Relaxed point defects in TeCd4Si3Be3O12 (P-43n)

Each is one defect in a periodic cell, named by the atoms that it adds and removes. Nearby atoms may have rearranged, and its site needn't be the most stable one. Unless it was free, the lattice is the bulk crystal's, which may come from another functional.

One Be vacancy (Be11Cd16O48Si12Te4, charge -2), loosely relaxed in r2SCAN:
91
Lattice="8.5905 8.5905 0 8.5905 0 -8.5905 0 8.5905 -8.5905" pbc="T T T"
Te 8.643 8.61 -17.126
Cd 15.658 15.563 -15.554
Cd 10.329 10.04 -15.425
O 7.382 7.316 -13.382
O 9.945 10.272 -13.376
Si 8.566 6.292 -12.874
Be 6.507 8.591 -12.887
Si 8.562 10.891 -12.899
Te 12.826 12.81 -12.875
O 9.95 6.91 -12.395
O 7.378 9.868 -12.392
O 7.901 5.41 -11.672
O 5.571 8.068 -11.647
O 8.999 11.738 -11.575
Cd 11.148 11.128 -11.438
Cd 5.797 5.883 -11.342
O 11.531 9.078 -11.208
Si 4.316 8.622 -10.769
Be 8.561 4.281 -10.723
Be 8.57 12.963 -10.689
Si 12.915 8.602 -10.587
Cd 10.324 7.141 -10.351
Cd 15.68 10.135 -10.181
Cd 7.069 10.208 -10.218
Cd 10.197 15.612 -10.141
O 3.782 7.364 -9.872
O 4.865 9.913 -9.941
O 7.351 3.693 -9.802
O 9.814 4.861 -9.847
O 7.322 12.377 -9.845
O 9.85 13.464 -9.809
O 12.474 7.281 -9.738
O 13.576 9.807 -9.706
O 5.533 5.503 -9.195
O 11.662 11.632 -9.16
Te 8.654 8.571 -8.661
Be 4.315 10.789 -8.67
Si 6.443 4.295 -8.593
Si 10.69 4.295 -8.592
Be 4.323 6.425 -8.607
Be 12.915 10.756 -8.578
Si 6.442 12.886 -8.593
Si 10.785 12.886 -8.592
Be 12.903 6.392 -8.515
O 5.563 11.634 -8.083
O 5.534 3.087 -7.991
O 3.071 5.55 -8.026
O 11.621 5.515 -8.015
O 4.985 7.373 -7.478
O 7.352 4.899 -7.386
O 3.888 9.902 -7.445
O 9.852 12.306 -7.374
O 9.813 3.728 -7.338
O 12.373 9.818 -7.311
O 7.325 13.397 -7.343
O 13.455 7.268 -7.244
Cd 7.093 7.05 -7.007
Cd 10.193 10.155 -7.046
Si 4.321 8.577 -6.597
Be 8.562 4.311 -6.463
Be 8.57 12.809 -6.497
Si 12.908 8.559 -6.416
O 2.936 8.1 -5.98
Cd 11.278 5.847 -5.865
Cd 5.818 11.255 -5.916
Cd 5.797 2.707 -5.841
Cd 2.556 6.052 -5.744
O 0.406 5.442 -5.608
O 5.503 9.084 -5.57
O 8.02 11.538 -5.62
O 5.574 0.522 -5.539
O 7.901 3.183 -5.513
O 9.102 5.578 -5.526
O 11.638 8.033 -5.533
O 9.834 9.826 -4.858
O 7.314 7.351 -4.821
Te 4.231 4.364 -4.312
Si 8.569 6.472 -4.266
Be 6.378 8.589 -4.296
Be 10.737 8.591 -4.297
Si 8.567 10.709 -4.329
O 7.31 9.833 -3.776
O 9.838 7.354 -3.737
O 3.048 0.562 -3.061
O 0.512 3.014 -3.07
O 8.019 5.642 -2.976
O 5.508 8.092 -3.019
Cd 2.689 2.748 -2.728
Cd 5.815 5.918 -2.68
O 3.035 3.079 -0.58
O 5.557 5.544 -0.513

One Be vacancy (Be11Cd16O48Si12Te4, charge -1, atomic moments summing to 0.9 μB), loosely relaxed in r2SCAN:
91
Lattice="8.5905 8.5905 0 8.5905 0 -8.5905 0 8.5905 -8.5905" pbc="T T T"
Te 8.66 8.627 -17.103
Cd 15.649 15.567 -15.582
Cd 10.344 10.09 -15.419
O 7.374 7.319 -13.404
O 9.965 10.258 -13.338
Si 8.546 6.299 -12.892
Be 6.493 8.586 -12.89
Si 8.547 10.881 -12.884
Te 12.818 12.806 -12.859
O 9.946 6.939 -12.431
O 7.388 9.847 -12.378
O 7.918 5.447 -11.655
O 5.568 8.058 -11.647
O 9.007 11.737 -11.58
Cd 11.143 11.122 -11.392
Cd 5.789 5.875 -11.331
O 11.512 9.045 -11.21
Si 4.315 8.615 -10.766
Be 8.564 4.289 -10.721
Be 8.569 12.973 -10.686
Si 12.927 8.587 -10.593
Cd 10.34 7.099 -10.361
Cd 15.688 10.148 -10.172
Cd 7.061 10.195 -10.195
Cd 10.195 15.628 -10.152
O 3.783 7.363 -9.857
O 4.866 9.907 -9.939
O 7.352 3.709 -9.808
O 9.821 4.881 -9.841
O 7.323 12.37 -9.85
O 9.847 13.473 -9.81
O 12.471 7.282 -9.736
O 13.559 9.824 -9.746
O 5.533 5.511 -9.179
O 11.657 11.638 -9.178
Te 8.662 8.554 -8.671
Be 4.315 10.791 -8.682
Si 6.443 4.296 -8.592
Si 10.701 4.296 -8.592
Be 4.32 6.425 -8.599
Be 12.912 10.756 -8.587
Si 6.442 12.883 -8.595
Si 10.773 12.887 -8.594
Be 12.906 6.387 -8.504
O 5.559 11.63 -8.083
O 5.534 3.079 -8.006
O 11.627 5.511 -8.004
O 3.06 5.55 -8.014
O 3.876 9.892 -7.45
O 7.351 4.883 -7.375
O 4.962 7.354 -7.434
O 9.851 12.296 -7.376
O 9.822 3.712 -7.341
O 12.37 9.818 -7.33
O 7.327 13.393 -7.344
O 13.454 7.274 -7.246
Cd 7.094 7.035 -7.01
Cd 10.192 10.142 -7.028
Si 4.338 8.593 -6.585
Be 8.565 4.302 -6.463
Be 8.571 12.797 -6.501
Si 12.905 8.568 -6.421
Cd 5.794 2.71 -5.859
Cd 11.279 5.862 -5.853
O 2.932 8.145 -5.941
Cd 5.828 11.285 -5.908
Cd 2.533 6.071 -5.799
O 0.415 5.437 -5.604
O 5.509 9.105 -5.566
O 8.023 11.54 -5.613
O 5.569 0.533 -5.539
O 7.923 3.137 -5.533
O 9.102 5.559 -5.524
O 11.635 8.043 -5.541
O 7.318 7.351 -4.83
O 9.838 9.832 -4.847
Te 4.22 4.384 -4.336
Si 8.569 6.468 -4.272
Be 6.391 8.592 -4.297
Be 10.737 8.59 -4.296
Si 8.57 10.713 -4.319
O 7.315 9.833 -3.763
O 9.842 7.344 -3.746
O 3.045 0.551 -3.054
O 0.513 3.031 -3.067
O 8.019 5.637 -2.982
O 5.497 8.079 -3.037
Cd 2.69 2.733 -2.743
Cd 5.824 5.901 -2.687
O 3.034 3.077 -0.589
O 5.559 5.545 -0.515

One Si vacancy (Be12Cd16O48Si11Te4, charge -4), loosely relaxed in r2SCAN:
91
Lattice="8.5905 8.5905 0 8.5905 0 -8.5905 0 8.5905 -8.5905" pbc="T T T"
Cd 10.356 10.495 -16
Cd 15.708 15.585 -15.639
O 7.353 7.399 -13.509
O 9.808 9.861 -13.441
Si 8.556 6.468 -12.901
Be 6.442 8.589 -12.886
Be 10.656 8.594 -12.889
Si 8.566 10.718 -12.877
Te 12.846 12.875 -12.939
O 9.799 7.334 -12.365
O 7.365 9.782 -12.275
O 7.83 5.517 -11.805
O 5.532 7.973 -11.689
O 11.638 9.184 -11.678
O 9.106 11.641 -11.612
Cd 11.274 11.32 -11.356
Cd 5.755 5.836 -11.303
Be 8.545 4.358 -10.913
Si 4.326 8.582 -10.762
Si 12.901 8.683 -10.789
Be 8.581 12.914 -10.722
O 9.886 4.84 -10.433
Cd 15.677 10.239 -10.239
Cd 10.211 15.661 -10.156
Cd 7.123 10.166 -10.138
O 7.328 3.81 -9.857
O 12.491 7.443 -9.879
O 13.456 9.966 -9.938
O 3.784 7.321 -9.833
O 5.054 9.666 -9.796
O 7.35 12.348 -9.835
O 9.852 13.449 -9.829
Cd 10.368 6.658 -9.674
O 5.53 5.538 -9.12
O 2.974 11.001 -9.135
O 11.632 11.65 -9.149
Te 8.624 0.067 -8.583
Si 6.454 4.305 -8.586
Be 4.305 6.434 -8.557
Te 8.65 8.534 -8.584
Be 4.326 10.563 -8.646
Be 12.908 10.755 -8.627
Si 6.429 12.89 -8.602
Si 10.738 12.889 -8.582
Be 12.959 6.604 -8.545
O 5.552 3.048 -8.067
O 11.669 5.989 -8.085
O 5.54 11.63 -8.107
O 3.028 5.547 -8.017
O 13.635 7.504 -7.369
O 12.383 9.861 -7.357
O 7.292 4.818 -7.297
O 4.862 7.241 -7.263
O 9.849 12.317 -7.342
O 7.338 13.4 -7.346
O 3.924 9.787 -7.247
Cd 10.217 10.11 -7.014
O 9.841 3.79 -6.855
Cd 7.079 6.983 -6.928
Be 8.567 12.842 -6.455
Si 4.322 8.508 -6.383
Si 12.914 8.603 -6.42
Be 8.533 4.255 -6.285
Cd 11.115 5.424 -6.208
Cd 5.772 2.75 -5.882
Cd 5.789 11.229 -5.946
Cd 2.661 5.871 -5.804
O 8.011 11.538 -5.659
O 0.497 5.527 -5.567
O 11.66 8.051 -5.573
O 5.518 0.619 -5.48
O 8.982 5.614 -5.469
O 3.058 8.003 -5.501
O 5.59 9.058 -5.531
O 7.845 3.09 -5.374
O 9.823 9.792 -4.884
O 7.309 7.349 -4.758
Si 8.559 10.677 -4.38
Be 6.441 8.586 -4.285
Be 10.818 8.588 -4.298
Te 4.231 4.299 -4.242
Si 8.576 6.496 -4.204
O 7.304 9.819 -3.809
O 9.838 7.381 -3.7
O 0.368 2.98 -3.123
O 5.562 8.109 -3.059
O 3.095 0.54 -3.049
O 8.032 5.622 -2.934
Cd 5.816 5.949 -2.688
Cd 2.517 3.144 -2.378
O 5.611 5.601 -0.526

One Si vacancy (Be12Cd16O48Si11Te4, charge -3, atomic moments summing to 0.9 μB), loosely relaxed in r2SCAN:
91
Lattice="8.5905 8.5905 0 8.5905 0 -8.5905 0 8.5905 -8.5905" pbc="T T T"
Cd 10.337 10.379 -15.832
Cd 15.676 15.596 -15.615
O 7.357 7.391 -13.473
O 9.808 9.842 -13.47
Te 12.832 12.921 -12.969
Si 8.571 6.47 -12.879
Be 6.434 8.592 -12.885
Be 10.687 8.59 -12.886
Si 8.57 10.715 -12.89
O 9.818 7.337 -12.313
O 7.356 9.796 -12.296
O 7.88 5.532 -11.748
O 5.524 8.015 -11.665
O 11.664 9.204 -11.7
O 9.109 11.633 -11.629
Cd 5.775 5.867 -11.309
Cd 11.284 11.346 -11.342
Be 8.542 4.341 -10.857
Si 4.297 8.602 -10.751
Si 12.931 8.698 -10.815
Be 8.573 12.9 -10.725
O 9.898 4.799 -10.294
Cd 7.073 10.17 -10.152
Cd 15.685 10.214 -10.224
Cd 10.202 15.64 -10.156
O 7.326 3.79 -9.854
Cd 10.358 6.76 -9.897
O 12.496 7.437 -9.937
O 13.466 9.967 -9.937
O 3.779 7.335 -9.825
O 4.978 9.724 -9.791
O 7.329 12.348 -9.834
O 9.848 13.433 -9.837
O 5.53 5.532 -9.133
O 11.631 11.643 -9.144
O 2.913 11.036 -9.035
Te 8.619 0.04 -8.589
Si 6.449 4.299 -8.588
Be 4.306 6.431 -8.563
Be 12.927 6.6 -8.601
Te 8.638 8.548 -8.614
Be 4.314 10.593 -8.582
Be 12.907 10.752 -8.622
Si 6.412 12.893 -8.598
Si 10.736 12.885 -8.586
O 5.547 3.05 -8.052
O 11.552 6.103 -8.142
O 5.515 11.643 -8.078
O 3.028 5.547 -8.029
O 13.58 7.453 -7.378
O 12.381 9.842 -7.365
O 7.331 13.417 -7.353
O 7.307 4.821 -7.313
O 4.871 7.231 -7.264
O 9.851 12.332 -7.335
O 3.915 9.775 -7.22
Cd 10.217 10.124 -7.017
O 9.862 3.773 -6.924
Cd 7.087 6.987 -6.948
Be 8.568 12.864 -6.456
Si 4.344 8.49 -6.37
Si 12.892 8.581 -6.428
Be 8.53 4.258 -6.329
Cd 11.118 5.416 -6.278
Cd 5.769 2.734 -5.866
Cd 5.818 11.225 -5.919
Cd 2.687 5.836 -5.821
O 11.65 8.031 -5.564
O 8.02 11.568 -5.644
O 5.524 0.581 -5.509
O 0.507 5.543 -5.549
O 9.019 5.575 -5.476
O 3.074 7.983 -5.49
O 5.617 9.052 -5.532
O 7.878 3.073 -5.42
O 9.837 9.811 -4.881
O 7.344 7.341 -4.781
Si 8.581 10.703 -4.375
Be 6.487 8.587 -4.292
Be 10.808 8.59 -4.296
Te 4.233 4.263 -4.216
Si 8.597 6.472 -4.22
O 7.338 9.831 -3.8
O 9.849 7.366 -3.707
O 0.412 3.016 -3.123
O 5.601 8.117 -3.066
O 3.064 0.571 -3.033
O 8.034 5.604 -2.953
Cd 5.828 5.945 -2.703
Cd 2.523 3.111 -2.337
O 5.551 5.573 -0.535

One interstitial O atom (Be12Cd16O49Si12Te4, charge -2), loosely relaxed in r2SCAN:
93
Lattice="8.5905 8.5905 0 8.5905 0 -8.5905 0 8.5905 -8.5905" pbc="T T T"
Cd 15.583 15.565 -15.6
Cd 10.217 10.2 -15.537
O 7.306 7.357 -13.416
O 9.806 9.883 -13.369
Te 13.004 12.755 -13.015
Si 8.564 6.444 -12.935
Be 10.713 8.605 -12.925
Be 6.431 8.628 -12.816
Si 8.534 10.76 -12.812
O 9.845 7.319 -12.448
O 7.304 9.869 -12.243
O 8.077 5.504 -11.694
O 11.718 9.073 -11.696
O 5.525 8.005 -11.607
O 9.155 11.67 -11.61
Cd 11.324 11.274 -11.362
Cd 5.867 5.828 -11.34
Be 8.573 4.267 -10.733
Si 4.29 8.598 -10.727
Si 12.951 8.616 -10.729
Be 8.563 12.883 -10.727
Cd 10.498 6.705 -10.483
Cd 15.597 10.219 -10.219
Cd 10.148 15.623 -10.156
O 9.842 4.743 -9.85
O 4.799 9.891 -9.89
O 7.3 12.333 -9.854
O 7.31 3.799 -9.818
O 12.466 7.347 -9.842
O 3.721 7.379 -9.801
O 13.417 9.901 -9.84
O 9.799 13.458 -9.823
Cd 7.068 10.044 -9.701
O 5.534 5.594 -9.157
O 11.62 11.651 -9.178
Te 9.109 8.282 -8.901
Te 8.564 0.048 -8.555
Si 10.72 4.25 -8.571
Be 4.289 6.462 -8.569
Be 12.939 6.464 -8.582
Be 4.264 10.75 -8.606
Be 12.866 10.781 -8.572
Si 6.413 12.93 -8.625
Si 10.716 12.878 -8.607
Si 6.437 4.375 -8.55
O 5.315 11.864 -8.154
O 3.026 5.537 -8.074
O 11.697 5.476 -8.112
O 5.522 3.117 -8.023
O 6.949 9.632 -7.524
O 7.326 13.388 -7.351
O 9.82 3.79 -7.293
O 7.316 4.935 -7.307
O 4.785 7.292 -7.268
O 13.407 7.36 -7.296
O 3.793 9.85 -7.325
O 12.337 9.891 -7.299
O 9.844 12.321 -7.348
Cd 7.078 7.452 -7.139
Cd 10.01 10.104 -7.076
Be 8.589 12.889 -6.459
Be 8.549 4.359 -6.414
Si 4.25 8.573 -6.416
Si 12.861 8.626 -6.415
Cd 6.061 11.033 -6.152
Cd 5.856 2.736 -5.863
Cd 11.34 5.849 -5.909
Cd 2.687 5.91 -5.932
O 2.862 8.092 -5.681
O 0.503 5.615 -5.645
O 5.511 0.572 -5.494
O 8.006 3.078 -5.487
O 9.175 5.559 -5.516
O 11.614 8.037 -5.543
O 8.11 11.738 -5.465
O 5.312 9.029 -5.303
O 7.325 7.338 -4.861
O 9.853 9.861 -4.854
Te 4.221 4.335 -4.264
Si 8.577 6.462 -4.305
Be 6.424 8.571 -4.27
Be 10.723 8.591 -4.304
Si 8.601 10.747 -4.296
O 7.337 9.849 -3.802
O 9.812 7.368 -3.732
O 3.037 0.518 -3.056
O 0.52 2.965 -2.97
O 8.044 5.559 -3.049
O 5.693 8.081 -2.907
Cd 2.706 2.664 -2.679
Cd 5.896 5.892 -2.727
O 2.898 2.916 -0.504
O 5.685 5.711 -0.537

One interstitial O atom (Be12Cd16O49Si12Te4, charge -1, atomic moments summing to 0.8 μB), loosely relaxed in r2SCAN:
93
Lattice="8.5905 8.5905 0 8.5905 0 -8.5905 0 8.5905 -8.5905" pbc="T T T"
Cd 10.208 10.201 -15.553
Cd 15.599 15.576 -15.58
O 7.319 7.357 -13.408
O 9.804 9.873 -13.396
Te 13.043 12.713 -13.062
Si 8.569 6.45 -12.893
Be 10.705 8.61 -12.891
Be 6.443 8.611 -12.824
Si 8.554 10.765 -12.838
O 9.83 7.338 -12.372
O 7.32 9.869 -12.258
O 8.049 5.536 -11.651
O 11.668 9.116 -11.66
O 5.552 8.023 -11.588
O 9.154 11.667 -11.624
Cd 5.825 5.818 -11.362
Cd 11.342 11.33 -11.365
Be 8.573 4.296 -10.727
Si 4.289 8.596 -10.732
Si 12.906 8.616 -10.725
Be 8.574 12.892 -10.739
Cd 10.298 6.886 -10.295
Cd 15.593 10.213 -10.2
Cd 10.162 15.618 -10.165
Cd 7.013 10.108 -9.978
O 4.773 9.91 -9.909
O 7.31 12.348 -9.857
O 7.322 3.785 -9.823
O 9.827 4.812 -9.832
O 3.734 7.374 -9.808
O 12.38 7.37 -9.819
O 13.425 9.889 -9.846
O 9.819 13.449 -9.846
O 5.554 5.602 -9.155
O 11.621 11.64 -9.157
Te 8.574 0.039 -8.567
Si 10.712 4.288 -8.568
Si 6.442 4.363 -8.574
Be 4.286 6.456 -8.581
Be 12.904 6.465 -8.578
Te 8.985 8.578 -8.635
Be 4.251 10.751 -8.616
Be 12.893 10.778 -8.589
Si 6.417 12.933 -8.624
Si 10.726 12.889 -8.618
O 3.033 5.544 -8.085
O 11.66 5.518 -8.069
O 5.391 11.787 -8.129
O 5.536 3.113 -8.038
O 6.865 9.379 -7.775
O 7.33 13.404 -7.356
O 9.816 3.778 -7.305
O 7.325 4.925 -7.324
O 4.757 7.264 -7.256
O 13.432 7.346 -7.304
O 3.784 9.828 -7.344
O 12.412 9.885 -7.297
O 9.852 12.372 -7.342
Cd 7.012 7.195 -7.084
Cd 10.236 10.231 -6.95
Be 8.591 12.906 -6.452
Be 8.562 4.339 -6.419
Si 4.238 8.56 -6.42
Si 12.897 8.601 -6.412
Cd 6.17 10.932 -6.249
Cd 5.852 2.718 -5.877
Cd 11.35 5.836 -5.853
Cd 2.69 5.898 -5.929
O 0.51 5.595 -5.586
O 11.627 8.044 -5.553
O 2.901 8.076 -5.616
O 5.539 0.55 -5.489
O 8.005 3.073 -5.506
O 9.161 5.558 -5.53
O 8.115 11.674 -5.515
O 5.384 9.053 -5.389
O 7.329 7.339 -4.85
O 9.862 9.858 -4.805
Te 4.234 4.316 -4.292
Si 8.583 6.453 -4.303
Be 6.423 8.568 -4.263
Be 10.734 8.575 -4.296
Si 8.6 10.745 -4.276
O 7.338 9.844 -3.783
O 9.829 7.345 -3.743
O 3.038 0.508 -3.057
O 0.523 3.013 -2.991
O 8.038 5.559 -3.05
O 5.612 8.059 -2.953
Cd 2.707 2.667 -2.685
Cd 5.879 5.879 -2.738
O 5.614 5.659 -0.555
O 2.93 2.98 -0.514

One interstitial Te atom (Be12Cd16O48Si12Te5, charge -2), loosely relaxed in r2SCAN:
93
Lattice="8.5905 8.5905 0 8.5905 0 -8.5905 0 8.5905 -8.5905" pbc="T T T"
Cd 10.212 10.245 -15.662
Cd 15.521 15.554 -15.66
O 7.229 7.267 -13.436
O 9.915 9.944 -13.435
Si 8.544 6.458 -12.92
Be 6.424 8.586 -12.924
Be 10.719 8.625 -12.924
Si 8.599 10.752 -12.92
Te 12.867 12.902 -12.889
O 9.736 7.436 -12.383
O 7.407 9.774 -12.382
O 8.078 5.541 -11.652
O 9.066 11.669 -11.652
O 5.502 8.104 -11.645
O 11.642 9.105 -11.647
Cd 5.889 5.923 -11.331
Cd 11.255 11.286 -11.33
Be 8.611 4.276 -10.726
Si 4.245 8.625 -10.733
Si 12.899 8.586 -10.733
Be 8.532 12.933 -10.725
Cd 10.176 6.996 -10.331
Cd 6.969 10.212 -10.329
Cd 15.587 10.192 -10.217
Cd 10.148 15.607 -10.217
O 9.926 4.771 -9.933
O 12.392 7.283 -9.916
O 4.753 9.927 -9.915
O 7.215 12.439 -9.935
O 7.34 3.787 -9.816
O 3.75 7.363 -9.822
O 13.393 9.848 -9.822
O 9.803 13.422 -9.813
O 5.597 5.63 -9.144
O 11.546 11.579 -9.143
Te 8.578 0.018 -8.569
Si 10.757 4.243 -8.633
Si 6.43 4.34 -8.584
Be 12.924 6.438 -8.631
Be 4.303 6.466 -8.583
Be 12.841 10.744 -8.582
Be 4.22 10.772 -8.631
Si 10.714 12.87 -8.582
Si 6.386 12.966 -8.633
O 11.913 5.273 -8.204
O 5.229 11.938 -8.203
O 5.475 3.111 -8.103
O 3.078 5.509 -8.104
Te 9.751 7.417 -7.772
Te 7.387 9.793 -7.77
O 9.827 3.852 -7.339
O 7.259 4.819 -7.271
O 4.781 7.292 -7.26
O 13.339 7.369 -7.323
O 3.804 9.841 -7.323
O 12.365 9.919 -7.258
O 9.888 12.392 -7.268
O 7.319 13.357 -7.342
Cd 7.045 7.1 -7.098
Cd 10.1 10.11 -7.097
Be 8.56 4.306 -6.416
Si 4.253 8.576 -6.398
Si 12.89 8.634 -6.397
Be 8.585 12.904 -6.416
Cd 11.291 5.895 -6.005
Cd 5.849 11.319 -6.002
Cd 5.837 2.758 -5.944
Cd 2.714 5.862 -5.945
O 5.628 0.581 -5.602
O 8.017 2.973 -5.608
O 0.535 5.647 -5.609
O 2.923 8.04 -5.604
O 9.094 5.385 -5.363
O 11.779 8.101 -5.36
O 5.364 9.108 -5.36
O 8.05 11.825 -5.363
O 7.282 7.294 -4.838
O 9.864 9.917 -4.837
Te 4.269 4.302 -4.273
Si 8.555 6.444 -4.275
Be 6.422 8.583 -4.286
Be 10.723 8.628 -4.286
Si 8.59 10.768 -4.275
O 9.799 7.381 -3.793
O 7.347 9.83 -3.794
O 2.936 0.529 -2.966
O 5.62 8.094 -2.965
O 0.503 2.961 -2.938
O 8.053 5.659 -2.937
Cd 2.68 2.707 -2.704
Cd 5.877 5.916 -2.702
O 2.786 2.798 -0.505
O 5.767 5.821 -0.505

One interstitial Te atom (Be12Cd16O48Si12Te5, charge -1, atomic moments summing to 0.7 μB), loosely relaxed in r2SCAN:
93
Lattice="8.5905 8.5905 0 8.5905 0 -8.5905 0 8.5905 -8.5905" pbc="T T T"
Cd 10.199 10.227 -15.66
Cd 15.536 15.573 -15.661
O 7.217 7.256 -13.447
O 9.927 9.955 -13.446
Si 8.537 6.458 -12.927
Be 6.426 8.577 -12.928
Be 10.719 8.633 -12.929
Si 8.607 10.752 -12.927
Te 12.877 12.891 -12.882
O 9.724 7.45 -12.411
O 7.42 9.76 -12.409
O 8.078 5.557 -11.645
O 5.518 8.109 -11.638
O 11.628 9.101 -11.64
O 9.066 11.655 -11.645
Cd 5.884 5.921 -11.328
Cd 11.261 11.289 -11.328
Be 8.607 4.289 -10.729
Si 4.256 8.627 -10.733
Si 12.888 8.583 -10.733
Be 8.536 12.92 -10.729
Cd 10.191 6.983 -10.381
Cd 6.954 10.224 -10.378
Cd 15.573 10.197 -10.202
Cd 10.162 15.601 -10.203
O 9.913 4.792 -9.909
O 12.379 7.286 -9.901
O 4.765 9.923 -9.899
O 7.23 12.417 -9.911
O 7.339 3.787 -9.828
O 3.754 7.366 -9.828
O 13.389 9.844 -9.828
O 9.803 13.421 -9.825
O 5.595 5.627 -9.138
O 11.548 11.582 -9.137
Si 6.43 4.332 -8.594
Si 10.742 4.263 -8.611
Be 12.904 6.45 -8.609
Be 4.297 6.464 -8.59
Te 17.162 8.605 -8.596
Be 12.847 10.746 -8.59
Be 4.24 10.761 -8.609
Si 6.402 12.947 -8.612
Si 10.714 12.877 -8.592
O 5.485 3.1 -8.107
O 11.812 5.368 -8.107
O 3.068 5.52 -8.107
O 5.332 11.843 -8.105
Te 9.659 7.513 -7.851
Te 7.482 9.702 -7.845
O 9.811 3.824 -7.343
O 7.267 4.81 -7.282
O 4.775 7.295 -7.266
O 13.358 7.376 -7.33
O 3.787 9.836 -7.329
O 12.37 9.916 -7.265
O 9.879 12.4 -7.278
O 7.335 13.386 -7.345
Cd 6.981 7.017 -7.041
Cd 10.164 10.192 -7.041
Be 8.56 4.296 -6.42
Si 4.253 8.58 -6.404
Si 12.892 8.631 -6.404
Be 8.584 12.913 -6.419
Cd 5.843 2.753 -5.944
Cd 2.71 5.867 -5.942
Cd 11.265 5.92 -5.939
Cd 5.87 11.298 -5.93
O 5.611 0.578 -5.589
O 8.017 2.992 -5.597
O 0.536 5.627 -5.597
O 2.942 8.042 -5.591
O 9.105 5.421 -5.403
O 11.748 8.087 -5.398
O 5.394 9.126 -5.397
O 8.036 11.789 -5.403
O 7.297 7.312 -4.833
O 9.847 9.899 -4.833
Te 4.273 4.311 -4.287
Si 8.56 6.444 -4.274
Be 6.421 8.589 -4.28
Be 10.723 8.622 -4.28
Si 8.584 10.767 -4.274
O 9.811 7.366 -3.781
O 7.333 9.845 -3.781
O 2.959 0.539 -2.984
O 0.513 2.99 -2.964
O 8.042 5.631 -2.962
O 5.596 8.082 -2.983
Cd 2.687 2.714 -2.7
Cd 5.868 5.907 -2.7
O 2.869 2.882 -0.507
O 5.685 5.738 -0.508

One interstitial Cd atom (Be12Cd17O48Si12Te4, charge +2), loosely relaxed in r2SCAN:
93
Lattice="8.5905 8.5905 0 8.5905 0 -8.5905 0 8.5905 -8.5905" pbc="T T T"
Cd 10.139 10.162 -15.613
Cd 15.6 15.63 -15.616
Cd 14.156 11.653 -14.085
O 7.299 7.281 -13.443
O 9.906 9.883 -13.435
Si 8.569 6.426 -12.909
Be 6.444 8.569 -12.924
Be 10.753 8.612 -12.904
Si 8.614 10.732 -12.924
Te 12.577 13.186 -12.593
O 9.836 7.34 -12.429
O 7.382 9.792 -12.43
O 8.074 5.589 -11.601
O 5.561 8.115 -11.625
O 11.589 9.1 -11.596
O 9.067 11.613 -11.628
Cd 5.941 5.976 -11.219
Cd 11.209 11.232 -11.21
Be 8.562 4.281 -10.767
Si 12.897 8.607 -10.761
Si 4.296 8.622 -10.727
Be 8.564 12.883 -10.732
Cd 10.409 6.764 -10.421
Cd 7.014 10.159 -10.349
Cd 10.227 15.548 -10.225
Cd 15.602 10.163 -10.145
O 7.293 3.751 -9.918
O 13.428 9.878 -9.904
O 9.832 4.755 -9.848
O 12.42 7.338 -9.848
O 3.785 7.355 -9.834
O 4.873 9.855 -9.809
O 7.329 12.291 -9.795
O 9.831 13.399 -9.837
O 5.56 5.553 -9.08
O 11.62 11.622 -9.076
Te 8.696 8.467 -8.719
Si 6.446 4.262 -8.624
Si 10.748 4.279 -8.581
Be 12.892 6.423 -8.575
Be 4.298 6.453 -8.572
Be 4.289 10.73 -8.573
Be 12.913 10.734 -8.616
Si 6.445 12.868 -8.556
Si 10.722 12.888 -8.57
Te 8.624 17.144 -8.636
O 5.572 3.011 -8.075
O 11.58 5.592 -8.093
O 3.018 5.564 -8.034
O 5.627 11.563 -7.9
O 7.387 4.76 -7.395
O 12.415 9.798 -7.391
O 9.897 3.747 -7.307
O 13.421 7.274 -7.307
O 4.891 7.383 -7.334
O 3.726 9.853 -7.345
O 9.802 12.313 -7.337
O 7.323 13.447 -7.32
Cd 7.145 10.01 -7.193
Cd 7.026 6.838 -7.011
Cd 10.335 10.177 -7.018
Be 8.608 4.264 -6.454
Si 4.305 8.624 -6.459
Si 12.912 8.565 -6.453
Be 8.568 12.889 -6.463
Cd 11.196 5.973 -5.963
Cd 5.898 2.69 -5.904
Cd 2.697 5.902 -5.863
O 5.576 0.521 -5.58
O 8.067 3.02 -5.582
O 9.061 5.564 -5.569
O 11.625 8.106 -5.565
O 5.613 9.281 -5.643
O 7.9 11.537 -5.634
O 0.527 5.475 -5.519
O 3.128 8.066 -5.502
O 7.332 7.384 -4.874
O 9.788 9.839 -4.888
Te 4.298 4.285 -4.312
Si 8.561 6.458 -4.298
Be 6.449 8.612 -4.299
Be 10.727 8.608 -4.298
Si 8.55 10.727 -4.32
O 9.831 7.343 -3.782
O 7.305 9.861 -3.74
O 0.52 3.092 -3.143
O 5.51 8.06 -3.12
O 3.028 0.563 -3.023
O 8.022 5.565 -3.037
Cd 2.683 2.733 -2.706
Cd 5.853 5.889 -2.689
O 3.111 3.079 -0.538
O 5.491 5.457 -0.527
